Relaxed structures from a DFT study of AlCpI2 adsorbed on Al-terminated Al3Ta(110)

They can include metastable forms and reference structures, such as a clean host or a free molecule. Learned potentials proposed many of the starting structures, and made any amorphous part.

A slab (Al67C5H5I2Ta18), relaxed in rev-vdW-DF2 with the first 48 atoms held:
97
Lattice="10.8783 0 0 -2.7196 12.8247 0 0 0 25" pbc="T T F"
Al 1.36 2.138 6
Al 4.079 2.138 6
Al 6.799 2.138 6
Al 9.518 2.138 6
Al -1.36 6.412 6
Al 1.36 6.412 6
Al 4.079 6.412 6
Al 6.799 6.412 6
Al -1.36 10.687 6
Al 1.36 10.687 6
Al 4.079 10.687 6
Al 6.799 10.687 6
Al 0 0 7.36
Ta 2.72 0 7.36
Al 5.439 0 7.36
Ta 8.159 0 7.36
Ta 0 4.275 7.36
Al 2.72 4.275 7.36
Ta 5.439 4.275 7.36
Al 8.159 4.275 7.36
Al 0 8.55 7.36
Ta 2.72 8.55 7.36
Al 5.439 8.55 7.36
Ta 8.159 8.55 7.36
Al 1.36 2.138 8.72
Al 4.079 2.138 8.72
Al 6.799 2.138 8.72
Al 9.518 2.138 8.72
Al -1.36 6.412 8.72
Al 1.36 6.412 8.72
Al 4.079 6.412 8.72
Al 6.799 6.412 8.72
Al -1.36 10.687 8.72
Al 1.36 10.687 8.72
Al 4.079 10.687 8.72
Al 6.799 10.687 8.72
Ta 0 0 10.079
Al 2.72 0 10.079
Ta 5.439 0 10.079
Al 8.159 0 10.079
Al 0 4.275 10.079
Ta 2.72 4.275 10.079
Al 5.439 4.275 10.079
Ta 8.159 4.275 10.079
Ta 0 8.55 10.079
Al 2.72 8.55 10.079
Ta 5.439 8.55 10.079
Al 8.159 8.55 10.079
Al 1.358 2.135 11.42
Al 4.079 2.135 11.421
Al 6.795 2.14 11.415
Al 9.523 2.139 11.415
Al 1.357 6.412 11.413
Al 4.083 6.411 11.407
Al 6.798 6.412 11.408
Al 9.517 6.413 11.412
Al -1.36 10.697 11.417
Al 1.36 10.698 11.41
Al 4.08 10.685 11.398
Al 6.797 10.684 11.398
Ta -0.006 4.273 12.773
Ta 5.444 4.273 12.772
Ta 2.726 8.56 12.765
Ta 8.15 8.558 12.762
Ta 5.439 12.819 12.777
Ta 2.72 0.017 12.909
Al 2.718 4.282 12.97
Al 8.158 4.284 12.994
Al -0.002 8.543 13.025
Al 5.439 8.531 12.991
Al 2.735 12.813 12.998
Al 8.144 12.812 13.007
Al 6.815 2.15 14.048
Al 9.497 2.149 14.046
Al -1.359 6.417 14.05
Al 1.362 6.422 14.05
Al 4.075 6.423 14.042
Al 6.799 6.417 14.043
Al 4.106 10.674 14.033
Al 6.772 10.67 14.028
Al 1.311 2.189 14.106
Al 4.127 2.191 14.105
Al -1.41 10.615 14.105
Al 1.406 10.617 14.089
Al 0.023 12.659 15.599
H 3.97 4.06 16.147
H 1.274 3.966 16.185
C 1.937 3.142 16.446
C 3.375 3.195 16.433
I -1.92 10.997 16.844
I 2.056 11.067 16.808
C 1.548 1.913 16.981
C 3.864 1.997 16.955
H 4.909 1.741 17.123
H 0.528 1.579 17.165
C 2.738 1.147 17.271
H 2.774 0.368 18.035

A slab (Al67C5H5I2Ta18), relaxed in rev-vdW-DF2 with the first 48 atoms held:
97
Lattice="10.8783 0 0 -2.7196 12.8247 0 0 0 25" pbc="T T F"
Al 1.36 2.138 6
Al 4.079 2.138 6
Al 6.799 2.138 6
Al 9.518 2.138 6
Al -1.36 6.412 6
Al 1.36 6.412 6
Al 4.079 6.412 6
Al 6.799 6.412 6
Al -1.36 10.687 6
Al 1.36 10.687 6
Al 4.079 10.687 6
Al 6.799 10.687 6
Al 0 0 7.36
Ta 2.72 0 7.36
Al 5.439 0 7.36
Ta 8.159 0 7.36
Ta 0 4.275 7.36
Al 2.72 4.275 7.36
Ta 5.439 4.275 7.36
Al 8.159 4.275 7.36
Al 0 8.55 7.36
Ta 2.72 8.55 7.36
Al 5.439 8.55 7.36
Ta 8.159 8.55 7.36
Al 1.36 2.138 8.72
Al 4.079 2.138 8.72
Al 6.799 2.138 8.72
Al 9.518 2.138 8.72
Al -1.36 6.412 8.72
Al 1.36 6.412 8.72
Al 4.079 6.412 8.72
Al 6.799 6.412 8.72
Al -1.36 10.687 8.72
Al 1.36 10.687 8.72
Al 4.079 10.687 8.72
Al 6.799 10.687 8.72
Ta 0 0 10.079
Al 2.72 0 10.079
Ta 5.439 0 10.079
Al 8.159 0 10.079
Al 0 4.275 10.079
Ta 2.72 4.275 10.079
Al 5.439 4.275 10.079
Ta 8.159 4.275 10.079
Ta 0 8.55 10.079
Al 2.72 8.55 10.079
Ta 5.439 8.55 10.079
Al 8.159 8.55 10.079
Al 1.361 2.132 11.396
Al 4.077 2.138 11.424
Al 6.796 2.142 11.409
Al 9.522 2.139 11.414
Al -1.36 6.414 11.412
Al 1.358 6.417 11.419
Al 4.082 6.412 11.413
Al 6.799 6.413 11.41
Al -1.36 10.692 11.436
Al 1.359 10.696 11.411
Al 4.077 10.685 11.403
Al 6.797 10.682 11.387
Ta 0.002 4.276 12.785
Ta 5.452 4.276 12.768
Ta 2.722 8.565 12.771
Ta 8.152 8.557 12.773
Ta 5.434 12.823 12.766
Ta 2.715 0.01 12.889
Al 5.447 0.004 12.986
Al 2.725 4.285 12.993
Al 8.165 4.282 12.996
Al -0.005 8.547 13.037
Al 5.435 8.532 13.005
Al 8.139 12.8 13
Al 1.313 2.174 14.014
Al 6.822 2.151 14.039
Al 6.798 6.411 14.044
Al 6.773 10.681 13.998
Al 9.502 2.137 14.05
Al 4.129 2.227 14.126
Al -1.36 6.419 14.053
Al 1.368 6.421 14.061
Al 4.077 6.412 14.058
Al 1.387 10.632 14.086
Al 4.097 10.686 14.051
Al -1.398 10.629 14.164
Al 2.87 0.008 15.578
H 7.483 9.873 16.47
C 8.075 10.775 16.638
I 2.328 11.28 16.731
H 6.512 12.387 16.725
C -1.415 10.792 16.825
C 7.557 12.097 16.831
I 3.581 2.414 16.867
H -0.768 9.921 16.933
C 0.449 0.106 17.163
C -1.034 12.166 17.158
H 0.379 1.168 17.396
H -0.287 12.34 17.942

A slab (Al67C5H5I2Ta18), relaxed in rev-vdW-DF2 with the first 48 atoms held:
97
Lattice="10.8783 0 0 -2.7196 12.8247 0 0 0 25" pbc="T T F"
Al 1.36 2.138 6
Al 4.079 2.138 6
Al 6.799 2.138 6
Al 9.518 2.138 6
Al -1.36 6.412 6
Al 1.36 6.412 6
Al 4.079 6.412 6
Al 6.799 6.412 6
Al -1.36 10.687 6
Al 1.36 10.687 6
Al 4.079 10.687 6
Al 6.799 10.687 6
Al 0 0 7.36
Ta 2.72 0 7.36
Al 5.439 0 7.36
Ta 8.159 0 7.36
Ta 0 4.275 7.36
Al 2.72 4.275 7.36
Ta 5.439 4.275 7.36
Al 8.159 4.275 7.36
Al 0 8.55 7.36
Ta 2.72 8.55 7.36
Al 5.439 8.55 7.36
Ta 8.159 8.55 7.36
Al 1.36 2.138 8.72
Al 4.079 2.138 8.72
Al 6.799 2.138 8.72
Al 9.518 2.138 8.72
Al -1.36 6.412 8.72
Al 1.36 6.412 8.72
Al 4.079 6.412 8.72
Al 6.799 6.412 8.72
Al -1.36 10.687 8.72
Al 1.36 10.687 8.72
Al 4.079 10.687 8.72
Al 6.799 10.687 8.72
Ta 0 0 10.079
Al 2.72 0 10.079
Ta 5.439 0 10.079
Al 8.159 0 10.079
Al 0 4.275 10.079
Ta 2.72 4.275 10.079
Al 5.439 4.275 10.079
Ta 8.159 4.275 10.079
Ta 0 8.55 10.079
Al 2.72 8.55 10.079
Ta 5.439 8.55 10.079
Al 8.159 8.55 10.079
Al 1.36 2.14 11.413
Al 4.079 2.139 11.417
Al 6.801 2.139 11.415
Al 9.517 2.137 11.41
Al -1.359 6.41 11.404
Al 1.36 6.421 11.407
Al 4.079 6.415 11.436
Al 6.8 6.407 11.389
Al -1.357 10.691 11.41
Al 1.361 10.688 11.422
Al 4.077 10.682 11.398
Al 6.795 10.689 11.414
Ta 2.707 0 12.77
Ta 8.157 0.002 12.783
Ta -0.004 4.289 12.767
Ta 5.447 4.282 12.775
Ta 8.16 8.549 12.765
Ta 2.722 8.558 12.889
Al 5.434 0.006 12.991
Al 10.872 0.009 12.998
Al 2.727 4.269 13.036
Al 8.162 4.258 13.005
Al 5.456 8.523 13.003
Al -0.011 8.553 12.981
Al 1.357 2.14 14.05
Al 6.826 6.408 13.998
Al -1.385 10.7 14.04
Al 4.128 10.723 14.019
Al 4.076 2.131 14.06
Al 6.794 2.141 14.056
Al 9.524 2.148 14.051
Al 1.329 6.356 14.075
Al 9.503 6.412 14.059
Al 6.813 10.686 14.052
Al 1.31 10.775 14.123
Al 4.112 6.349 14.169
Al 2.553 8.556 15.575
H 5.949 5.444 16.461
C 5.4 6.368 16.642
I 0.311 7.049 16.709
C 4.014 6.448 16.822
H 7.036 7.907 16.761
H 3.326 5.608 16.909
C 5.977 7.665 16.851
I 1.898 10.972 16.864
C 3.693 7.836 17.162
C 4.965 8.543 17.184
H 5.082 9.598 17.426
H 2.95 8.038 17.943
